Relaxed surfaces of Se8Be8O33 (P1)

Miller indices refer to the conventional cell with roughly a = 9.6 Å, b = 9.6 Å, c = 9.6 Å, alpha = 121.0°, beta = 119.1°, gamma = 89.7°. A slab's termination, or an adsorbate's site, needn't be the most stable one. Unless it was free, the lattice is the bulk crystal's, which may come from another functional.

A (11-1) slab (16 Be, 66 O and 16 Se atoms), relaxed in r2SCAN with the first 43 atoms held:
98
Lattice="9.3044 0 0 0.0004 9.6328 0 0 0 28.1211" pbc="T T F"
O 0.741 3.737 11.344
O 8.595 6.086 11.28
O 3.933 1.022 11.373
O 5.393 8.294 11.412
O 8.604 1.313 11.462
O 3.948 5.891 11.456
O 5.266 3.478 11.622
Se 9.286 0.019 12.205
Se 0.059 4.962 12.207
Se 4.639 9.473 12.271
Se 4.608 4.744 12.433
O 1.258 5.761 12.986
O 1.21 0.585 13.131
O 3.461 8.715 13.134
O 8.136 8.89 13.093
O 5.758 0.587 13.21
O 8.238 4.243 13.157
O 5.808 5.484 13.276
O 3.413 4.155 13.389
Be 2.3 9.413 14.008
Be 6.993 9.567 14.037
Be 7.056 4.832 14.09
Be 2.249 5.056 14.113
O 1.391 2.899 14.639
O 7.714 1.15 14.847
O 6.424 3.567 14.904
O 3.054 6.195 14.938
O 6.344 8.391 14.946
O 3.082 0.849 14.969
O 7.708 6.021 14.991
O 1.514 8.378 14.967
O 1.329 4.252 15.126
Se 2.329 2.019 15.819
Se 7.063 2.337 15.776
Se 6.992 7.204 15.873
Se 2.298 7.277 15.904
O 3.437 3.006 16.499
O 5.841 1.68 16.653
O 8.253 2.941 16.724
O 5.768 6.536 16.738
O 1.192 6.511 16.833
O 8.133 7.874 16.842
O 3.444 8.029 16.807
O 4.732 9.218 5.906
O 4.807 9.221 7.112
O 2.858 6.622 7.463
O 2.765 1.512 7.867
O 6.466 3.366 7.897
O 7.711 0.862 8.04
O 1.613 4.056 8.099
O 7.856 5.717 8.245
O 1.484 8.789 8.318
Be 1.74 0.577 8.637
Be 7.514 4.333 8.615
Se 6.928 7.114 8.615
Se 2.305 7.378 8.743
Se 6.966 2.043 8.79
Se 2.341 2.841 8.796
O 1.19 1.781 9.643
O 8.101 3.119 9.619
O 1.166 6.557 9.61
O 8.017 7.933 9.591
O 5.825 6.38 9.682
O 5.803 1.556 9.826
O 3.553 3.219 9.822
O 3.494 7.901 9.779
Be 9.236 7.286 10.365
Be 4.677 7.07 10.534
Be 0.009 2.496 10.596
Be 4.628 2.326 10.694
O 0.64 8.566 11.18
O 1.248 1.411 16.904
Be 4.655 2.42 17.501
Be 0.061 2.231 17.634
Be 9.279 7.123 17.688
Be 4.637 7.289 17.652
O 5.319 3.732 18.154
O 3.913 1.207 18.297
O 8.462 5.865 18.422
O 3.892 6.046 18.399
O 5.397 8.531 18.381
O 0.722 3.503 18.502
O 8.651 1.06 18.567
O 0.743 8.239 18.656
Se 4.608 4.786 19.221
Se 4.712 0.127 19.28
Se 8.9 4.59 19.351
Se 0.337 9.562 19.527
Be 7.444 0.693 19.605
Be 1.861 4.063 19.551
O 6.024 1.076 19.742
O 3.31 3.866 19.772
O 7.738 3.706 19.957
O 1.52 0.734 20.192
O 0.881 5.03 20.333
O 5.539 5.282 20.401
O 8.27 9.269 20.444
O 3.897 9.216 20.521
